Relaxed surfaces of FeTaPt2O8 (Immm)

Miller indices refer to the conventional cell with roughly a = 6.5 Å, b = 6.5 Å, c = 6.3 Å. A slab's termination, or an adsorbate's site, needn't be the most stable one. Unless it was free, the lattice is the bulk crystal's, which may come from another functional.

A (100) slab (8 Fe, 64 O, 16 Pt and 8 Ta atoms), relaxed in r2SCAN+U:
96
Lattice="9.0162 0 0 0.3901 9.0077 0 0 0 27.2207" pbc="T T F"
O 4.508 0 7.374
O 2.352 2.252 7.384
O 0.195 4.504 7.374
O 7.055 6.756 7.384
O 7.002 0.315 8.57
Pt 3.437 1.118 8.596
O 8.789 2.026 8.572
O 4.93 2.478 8.572
Pt 1.266 3.385 8.596
O 6.718 4.189 8.57
O 2.689 4.819 8.57
Pt 8.14 5.622 8.596
O 4.476 6.53 8.572
O 0.617 6.982 8.572
Pt 5.969 7.889 8.596
O 2.405 8.693 8.57
Fe 0 0 8.818
Fe 4.703 4.504 8.818
Ta 6.86 2.252 8.868
Ta 2.547 6.756 8.868
O 4.508 0 9.929
O 2.352 2.252 9.945
O 0.195 4.504 9.929
O 7.055 6.756 9.945
O 6.86 2.252 10.744
O 2.547 6.756 10.744
O 0 0 10.752
O 4.703 4.504 10.752
Fe 4.508 0 11.857
Ta 2.352 2.252 11.882
Fe 0.195 4.504 11.857
Ta 7.055 6.756 11.882
O 2.486 0.283 11.988
Pt 7.955 1.109 12.031
O 4.313 2.033 11.988
O 0.39 2.471 11.988
Pt 5.764 3.395 12.031
O 2.218 4.221 11.988
O 7.189 4.787 11.988
Pt 3.642 5.612 12.031
O 9.016 6.536 11.988
O 5.094 6.975 11.988
Pt 1.451 7.899 12.031
O 6.921 8.725 11.988
O 0 0 13.273
O 6.86 2.252 13.267
O 4.703 4.504 13.273
O 2.547 6.756 13.267
O 4.508 0 13.948
O 0.195 4.504 13.948
O 2.352 2.252 13.953
O 7.055 6.756 13.953
O 6.994 0.283 15.233
Pt 3.447 1.109 15.189
O 8.821 2.033 15.233
O 4.899 2.471 15.233
Pt 1.256 3.395 15.189
O 6.726 4.221 15.233
O 2.681 4.787 15.233
Pt 8.15 5.612 15.189
O 4.508 6.536 15.233
O 0.586 6.975 15.233
Pt 5.959 7.899 15.189
O 2.413 8.725 15.233
Ta 6.86 2.252 15.338
Ta 2.547 6.756 15.338
Fe 0 0 15.364
Fe 4.703 4.504 15.364
O 4.508 0 16.469
O 2.352 2.252 16.477
O 0.195 4.504 16.469
O 7.055 6.756 16.477
O 0 0 17.291
O 6.86 2.252 17.275
O 4.703 4.504 17.291
O 2.547 6.756 17.275
Fe 4.508 0 18.403
Ta 2.352 2.252 18.353
Fe 0.195 4.504 18.403
Ta 7.055 6.756 18.353
Pt 7.945 1.118 18.625
O 4.281 2.026 18.649
O 0.422 2.478 18.649
Pt 5.774 3.385 18.625
Pt 3.632 5.622 18.625
O 8.984 6.53 18.649
O 5.126 6.982 18.649
Pt 1.461 7.889 18.625
O 2.494 0.315 18.651
O 2.21 4.189 18.651
O 7.197 4.819 18.651
O 6.913 8.693 18.651
O 0 0 19.847
O 6.86 2.252 19.837
O 4.703 4.504 19.847
O 2.547 6.756 19.837

A (310) slab (10 Fe, 80 O, 20 Pt and 10 Ta atoms), relaxed in r2SCAN+U with the first 48 atoms held:
120
Lattice="10.7608 0 0 3.6138 11.9369 0 0 0 25.7883" pbc="T T F"
Pt 10.217 1.777 10.947
Pt 11.13 4.792 10.947
Pt 12.024 7.745 10.947
Pt 12.937 10.76 10.947
O 1.257 1.202 11.579
O 2.187 4.271 11.579
O 3.064 7.17 11.579
O 3.993 10.239 11.579
O 6.206 1.379 11.817
O 7.11 4.363 11.815
O 8.013 7.347 11.817
O 8.917 10.331 11.815
Fe 2.868 2.389 11.98
Ta 3.771 5.374 11.98
Fe 4.675 8.358 11.98
Ta 5.578 11.342 11.98
O 9.387 0.416 12.144
O 10.291 3.4 12.143
O 11.194 6.384 12.144
O 12.098 9.368 12.143
O 3.549 0.508 12.38
O 4.479 3.577 12.38
O 5.356 6.476 12.38
O 6.285 9.546 12.38
Pt 6.28 3.002 13.012
Pt 7.174 5.956 13.012
Pt 8.087 8.971 13.012
Pt 8.981 11.924 13.012
O 8.097 2.482 13.644
O 8.975 5.381 13.644
O 9.904 8.45 13.644
O 10.782 11.349 13.644
O 2.26 2.574 13.88
O 3.163 5.558 13.881
O 4.067 8.542 13.88
O 4.97 11.526 13.881
Fe 8.779 0.6 14.044
Ta 9.682 3.584 14.044
Fe 10.586 6.568 14.044
Ta 11.489 9.553 14.044
O 5.441 1.611 14.207
O 6.344 4.595 14.209
O 7.248 7.579 14.207
O 8.151 10.563 14.209
O 10.39 1.788 14.445
O 11.267 4.687 14.445
O 12.196 7.756 14.445
O 13.074 10.655 14.445
O 10.316 1.809 7.251
O 11.195 4.71 7.251
O 12.122 7.777 7.251
O 13.002 10.678 7.251
O 4.226 1.977 7.628
O 6.033 7.945 7.628
O 5.176 4.945 7.704
O 6.983 10.914 7.705
Fe 10.747 0.004 7.916
Ta 11.57 3.012 7.916
Fe 12.554 5.973 7.916
Ta 13.377 8.981 7.916
O 1.677 1.146 8.17
O 2.567 4.084 8.169
O 3.484 7.115 8.17
O 4.374 10.052 8.17
Pt 3.444 0.599 8.81
Pt 4.339 3.558 8.81
Pt 5.25 6.568 8.81
Pt 6.146 9.527 8.81
O 5.334 0.114 9.362
O 6.181 2.913 9.36
O 7.14 6.083 9.362
O 7.988 8.882 9.36
O 11.017 3.18 9.736
O 12.824 9.149 9.736
O 10.17 0.179 9.76
O 11.977 6.147 9.76
Ta 6.762 1.21 10.022
O 3.516 2.194 10.02
Fe 7.707 4.182 9.971
Ta 8.569 7.179 10.022
O 5.323 8.162 10.02
Fe 9.514 10.15 9.971
O 4.417 5.178 10.094
O 6.224 11.146 10.095
O 8.441 2.233 10.192
O 9.399 5.397 10.193
O 10.248 8.201 10.193
O 11.206 11.366 10.193
Pt 1.415 1.213 15.102
Pt 2.312 4.176 15.105
Pt 3.222 7.181 15.102
Pt 4.119 10.144 15.105
O 3.177 0.707 15.798
O 4.057 3.619 15.804
O 4.984 6.675 15.798
O 5.864 9.587 15.805
O 8.294 0.747 15.963
Ta 4.932 1.765 16.04
O 9.164 3.746 15.966
O 10.1 6.716 15.963
Ta 6.739 7.734 16.04
O 10.971 9.715 15.966
Fe 5.745 4.778 16.066
Fe 7.552 10.747 16.066
O 2.386 5.793 16.232
O 4.193 11.762 16.232
O 1.477 2.812 16.262
O 3.285 8.78 16.262
O 5.282 0.072 16.747
O 6.161 2.982 16.745
O 7.089 6.041 16.746
O 7.968 8.951 16.745
Pt 8.946 2.164 17.206
Pt 9.893 5.158 17.209
Pt 10.753 8.133 17.206
Pt 11.7 11.126 17.209
O 8.745 0.593 18.33
O 9.618 3.598 18.301
O 10.551 6.562 18.33
O 11.425 9.566 18.301

A (301) slab (10 Fe, 80 O, 20 Pt and 10 Ta atoms), relaxed in r2SCAN+U:
120
Lattice="10.4288 0 0 -4.0661 12.3727 0 0 0 25.5046" pbc="T T F"
O 6.783 5.675 7.364
O 4.757 11.829 7.374
O -0.577 1.931 7.894
O -1.354 4.289 7.883
Fe 0.481 3.588 7.975
Pt -1.895 6.22 8.038
Pt 0.128 0.055 8.053
O -2.569 8.027 8.066
O -3.409 10.573 8.078
O 4.087 4.828 8.466
O 2.088 10.917 8.475
O -0.037 6.729 8.725
O 1.916 0.742 8.752
Ta 8.308 2.734 8.818
Ta 6.447 8.97 8.787
O 7.286 1.086 9.014
O 6.508 3.45 9.009
Pt 5.865 5.384 9.071
O 5.268 7.303 9.052
O 4.506 9.621 9.059
Pt 3.841 11.515 9.08
O 1.408 3.899 9.539
O -0.653 10.057 9.549
Fe 5.555 1.826 9.824
O 7.738 5.844 9.757
Fe 3.587 8.033 9.815
O 5.615 12.246 9.762
O 4.531 0.172 10.07
O 3.763 2.559 10.097
O 2.517 6.371 10.13
O 1.726 8.729 10.101
Pt 1.118 10.639 10.146
Pt 3.185 4.485 10.17
Ta 2.683 0.876 10.431
Ta 0.658 7.073 10.398
O 9.018 2.968 10.54
O 7.027 9.152 10.59
O 4.95 5.065 10.879
O 2.926 11.233 10.88
O 1.037 1.672 11.227
O -0.194 5.46 11.217
O -0.984 7.856 11.178
O -2.243 11.643 11.184
Pt 0.415 3.564 11.278
Pt -1.594 9.754 11.257
O 6.226 2.045 11.572
O 4.2 8.234 11.595
Fe 0.038 0.01 11.778
Fe -1.986 6.203 11.752
O 2.172 4.126 11.919
O 0.153 10.348 11.895
O 8.608 0.731 12.236
O 7.363 4.52 12.232
O 6.582 6.913 12.246
O 5.336 10.706 12.244
Pt 8.026 2.638 12.274
Pt 6.008 8.826 12.289
O 3.419 1.117 12.505
O 1.385 7.31 12.536
Ta 5.599 5.265 12.752
Ta 3.566 11.452 12.752
O -0.615 3.221 12.968
O -2.649 9.413 12.999
Pt 5.191 1.706 13.215
Pt 3.172 7.895 13.23
O 4.615 3.619 13.259
O 3.836 6.014 13.272
O 2.588 9.802 13.269
O 1.797 12.201 13.26
O 0.615 0.187 13.61
O -1.403 6.409 13.585
Fe 0.731 10.524 13.727
Fe 2.755 4.331 13.752
O 6.997 2.301 13.91
O 4.971 8.49 13.932
Pt 2.363 0.779 14.247
Pt 0.354 6.968 14.226
O 1.755 2.678 14.325
O 0.962 5.073 14.287
O -0.266 8.861 14.276
O -1.056 11.263 14.322
O 6.248 5.466 14.626
O 4.207 11.669 14.624
O 4.172 1.379 14.915
O 2.18 7.563 14.964
Ta 0.112 3.458 15.106
Ta -1.913 9.654 15.074
Pt 8.013 6.048 15.334
O 9.469 1.804 15.403
O 8.682 4.163 15.373
O 7.434 7.974 15.409
O 6.669 10.363 15.435
Pt 6.014 12.267 15.359
Fe 7.61 2.502 15.69
O 3.458 4.696 15.748
Fe 5.642 8.711 15.68
O 1.515 10.666 15.743
O 1.421 0.48 15.956
O -0.638 6.634 15.965
O 6.691 0.914 16.445
Pt 5.333 5.15 16.433
Pt 3.291 11.391 16.424
O 5.929 3.232 16.453
O 4.693 7.086 16.496
O 3.909 9.448 16.49
Ta 4.751 1.563 16.718
Ta 2.891 7.796 16.686
O 0.807 3.8 16.778
O -1.145 9.787 16.753
O 7.112 5.703 17.038
O 5.044 11.988 17.03
O 3.34 2.51 17.435
O 0.109 12.334 17.43
Pt 2.662 4.315 17.465
Fe 0.284 6.958 17.529
Pt 0.642 10.481 17.453
O 2.117 6.245 17.622
O 1.351 8.607 17.61
O 4.412 4.864 18.14
O 2.374 11.084 18.131

A (110) slab (6 Fe, 48 O, 12 Pt and 6 Ta atoms), relaxed in r2SCAN+U with the first 32 atoms held:
72
Lattice="5.5665 0 0 -1.4194 10.3318 0 0 0 28.2135" pbc="T T F"
O -0.121 1.746 11.541
O 3.649 4.403 11.541
O 1.953 6.912 11.541
O 0.156 9.569 11.541
O 2.634 1.781 12.061
O 0.886 4.363 12.063
O -0.859 6.947 12.061
O 2.96 9.529 12.063
Pt 2.757 0.002 12.952
Pt 1.029 2.558 12.952
Pt 4.831 5.168 12.952
Pt 3.103 7.724 12.952
O 1.153 0.78 13.844
O 4.974 3.363 13.842
O 3.226 5.945 13.844
O 1.481 8.529 13.842
O 3.908 0.814 14.364
O 2.211 3.323 14.364
O 0.415 5.98 14.364
O 4.284 8.489 14.364
Ta 3.798 2.568 15.258
Fe 2.051 5.151 15.258
Ta 0.305 7.734 15.258
Fe 4.125 10.317 15.258
O -0.182 1.812 16.152
O 3.688 4.322 16.152
O 1.892 6.978 16.152
O 0.195 9.488 16.152
O 2.621 1.773 16.674
O 0.876 4.356 16.673
O -0.871 6.938 16.674
O 2.95 9.522 16.673
O 2.397 1.645 7.292
O 0.655 4.225 7.298
O 4.471 6.81 7.292
O 2.729 9.391 7.298
Pt 4.758 5.111 8.246
Pt 1.265 10.277 8.246
Pt 0.951 2.555 8.265
Pt 3.025 7.721 8.265
O 1.105 0.756 9.159
O 4.944 3.36 9.185
O 3.179 5.922 9.159
O 1.451 8.526 9.185
O 3.97 0.778 9.767
O 2.184 3.378 9.774
O 0.477 5.944 9.767
O 4.258 8.543 9.774
Ta 2.03 5.143 10.633
Ta 4.103 10.309 10.633
Fe 3.818 2.581 10.656
Fe 0.325 7.747 10.656
Pt 1.012 2.596 17.577
Pt 4.859 5.138 17.577
Pt 3.085 7.762 17.577
Pt 1.366 10.303 17.577
O 1.186 0.802 18.5
O 4.979 3.366 18.474
O 3.26 5.968 18.5
O 1.486 8.532 18.474
O 3.879 0.691 19.039
O 2.087 3.341 19.039
O 0.386 5.857 19.039
O 4.161 8.507 19.039
Ta 0.107 0.071 19.88
Fe 3.861 2.609 19.852
Ta 2.18 5.237 19.88
Fe 0.368 7.775 19.852
O 5.19 1.58 20.856
O 3.401 4.226 20.856
O 1.698 6.746 20.856
O -0.092 9.392 20.856
